Relaxed surfaces of LaCuOSe (P4/nmm)

Miller indices refer to the conventional cell with roughly a = 4.1 Å, c = 8.8 Å. A slab's termination, or an adsorbate's site, needn't be the most stable one. Unless it was free, the lattice is the bulk crystal's, which may come from another functional.

A (102) slab (6 Cu, 6 La, 6 O and 6 Se atoms), relaxed in r2SCAN+rVV10:
24
Lattice="4.0429 0 0 0 11.9017 0 0 0 23.0565" pbc="T T F"
O 3.032 8.417 7.842
Se 3.032 11.852 8.22
Cu 3.032 2.309 8.398
La 3.032 6.206 8.545
La 1.011 9.343 8.61
Se 1.011 3.596 8.654
Cu 1.011 0.928 9.35
O 1.011 7.083 9.299
Cu 3.032 11.666 10.681
O 3.032 5.737 10.804
Se 3.032 9.22 11.23
La 3.032 3.419 11.39
La 1.011 6.651 11.667
Se 1.011 0.85 11.826
O 1.011 4.333 12.253
Cu 1.011 10.306 12.376
Cu 3.032 9.142 13.707
O 3.032 2.987 13.758
La 3.032 0.727 14.447
Se 3.032 6.475 14.402
La 1.011 3.865 14.512
Cu 1.011 7.761 14.659
Se 1.011 10.12 14.837
O 1.011 1.654 15.215

A (102) slab with CO added as an adsorbate (1 C, 12 Cu, 12 La, 13 O and 12 Se atoms), relaxed in r2SCAN+rVV10 with the first 28 atoms held:
50
Lattice="8.0857 0 0 0 11.9017 0 0 0 23.0565" pbc="T T F"
O 3.032 8.417 6.592
O 7.075 8.417 6.592
Se 3.032 11.852 6.97
Se 7.075 11.852 6.97
Cu 3.032 2.309 7.148
Cu 7.075 2.309 7.148
La 3.032 6.206 7.295
La 7.075 6.206 7.295
Se 1.011 3.596 7.404
Se 5.054 3.596 7.404
La 1.011 9.343 7.36
La 5.054 9.343 7.36
O 1.011 7.083 8.049
O 5.054 7.083 8.049
Cu 1.011 0.928 8.1
Cu 5.054 0.928 8.1
Cu 3.032 11.666 9.431
Cu 7.075 11.666 9.431
O 3.032 5.737 9.554
O 7.075 5.737 9.554
Se 3.032 9.22 9.98
Se 7.075 9.22 9.98
La 3.032 3.419 10.14
La 7.075 3.419 10.14
La 1.011 6.651 10.417
La 5.054 6.651 10.417
Se 1.011 0.85 10.576
Se 5.054 0.85 10.576
O 1.011 4.326 11.005
O 5.054 4.328 11.007
Cu 1.011 10.317 11.053
Cu 5.052 10.296 11.138
O 3.031 2.979 12.511
O 7.076 2.978 12.511
Cu 3.028 9.067 12.471
Cu 7.079 9.07 12.47
Se 3.022 6.483 13.082
Se 7.086 6.482 13.082
La 3.032 0.704 13.183
La 7.075 0.704 13.184
La 1.011 3.839 13.258
La 5.054 3.848 13.26
Cu 5.055 7.75 13.397
Se 1.011 10.075 13.49
Se 5.054 10.11 13.594
O 1.011 1.628 13.957
O 5.054 1.633 13.954
Cu 1.011 7.667 14.033
C 1.01 7.528 15.851
O 1.008 7.466 16.989

A (102) slab with CO added as an adsorbate (1 C, 12 Cu, 12 La, 13 O and 12 Se atoms), relaxed in r2SCAN+rVV10 with the first 28 atoms held:
50
Lattice="8.0857 0 0 0 11.9017 0 0 0 23.0565" pbc="T T F"
O 3.032 8.417 6.592
O 7.075 8.417 6.592
Se 3.032 11.852 6.97
Se 7.075 11.852 6.97
Cu 3.032 2.309 7.148
Cu 7.075 2.309 7.148
La 3.032 6.206 7.295
La 7.075 6.206 7.295
Se 1.011 3.596 7.404
Se 5.054 3.596 7.404
La 1.011 9.343 7.36
La 5.054 9.343 7.36
O 1.011 7.083 8.049
O 5.054 7.083 8.049
Cu 1.011 0.928 8.1
Cu 5.054 0.928 8.1
Cu 3.032 11.666 9.431
Cu 7.075 11.666 9.431
O 3.032 5.737 9.554
O 7.075 5.737 9.554
Se 3.032 9.22 9.98
Se 7.075 9.22 9.98
La 3.032 3.419 10.14
La 7.075 3.419 10.14
La 1.011 6.651 10.417
La 5.054 6.651 10.417
Se 1.011 0.85 10.576
Se 5.054 0.85 10.576
O 1.011 4.34 10.998
O 5.054 4.338 11.008
Cu 1.011 10.311 11.124
Cu 5.054 10.311 11.123
O 3.037 2.984 12.508
O 7.07 2.984 12.508
Cu 3.032 9.141 12.45
Cu 7.076 9.141 12.45
Se 3.042 6.488 13.147
La 3.034 0.724 13.195
La 7.074 0.724 13.194
Se 7.068 6.486 13.151
La 1.011 3.852 13.276
La 5.054 3.857 13.266
Cu 1.011 7.757 13.4
Cu 5.056 7.773 13.406
Se 1.011 10.115 13.585
Se 5.054 10.126 13.586
O 1.011 1.633 13.962
O 5.054 1.648 13.97
C 1.048 5.554 15.723
O 1.062 6.286 16.582

A (102) slab (12 Cu, 12 La, 12 O and 12 Se atoms), relaxed in r2SCAN+rVV10 with the first 28 atoms held:
48
Lattice="8.0857 0 0 0 11.9017 0 0 0 23.0565" pbc="T T F"
O 3.032 8.417 6.592
O 7.075 8.417 6.592
Se 3.032 11.852 6.97
Se 7.075 11.852 6.97
Cu 3.032 2.309 7.148
Cu 7.075 2.309 7.148
La 3.032 6.206 7.295
La 7.075 6.206 7.295
Se 1.011 3.596 7.404
Se 5.054 3.596 7.404
La 1.011 9.343 7.36
La 5.054 9.343 7.36
O 1.011 7.083 8.049
O 5.054 7.083 8.049
Cu 1.011 0.928 8.1
Cu 5.054 0.928 8.1
Cu 3.032 11.666 9.431
Cu 7.075 11.666 9.431
O 3.032 5.737 9.554
O 7.075 5.737 9.554
Se 3.032 9.22 9.98
Se 7.075 9.22 9.98
La 3.032 3.419 10.14
La 7.075 3.419 10.14
La 1.011 6.651 10.417
La 5.054 6.651 10.417
Se 1.011 0.85 10.576
Se 5.054 0.85 10.576
O 1.011 4.334 11.003
O 5.053 4.334 11.003
Cu 1.011 10.318 11.125
Cu 5.053 10.317 11.124
O 3.032 2.987 12.507
O 7.075 2.987 12.507
Cu 3.032 9.147 12.451
Cu 7.075 9.148 12.451
La 3.032 0.725 13.197
La 7.075 0.725 13.197
Se 3.032 6.473 13.154
Se 7.075 6.473 13.154
La 1.011 3.863 13.263
La 5.054 3.862 13.263
Cu 1.01 7.761 13.406
Cu 5.054 7.762 13.403
Se 1.011 10.119 13.587
Se 5.053 10.12 13.587
O 1.011 1.651 13.965
O 5.054 1.65 13.965
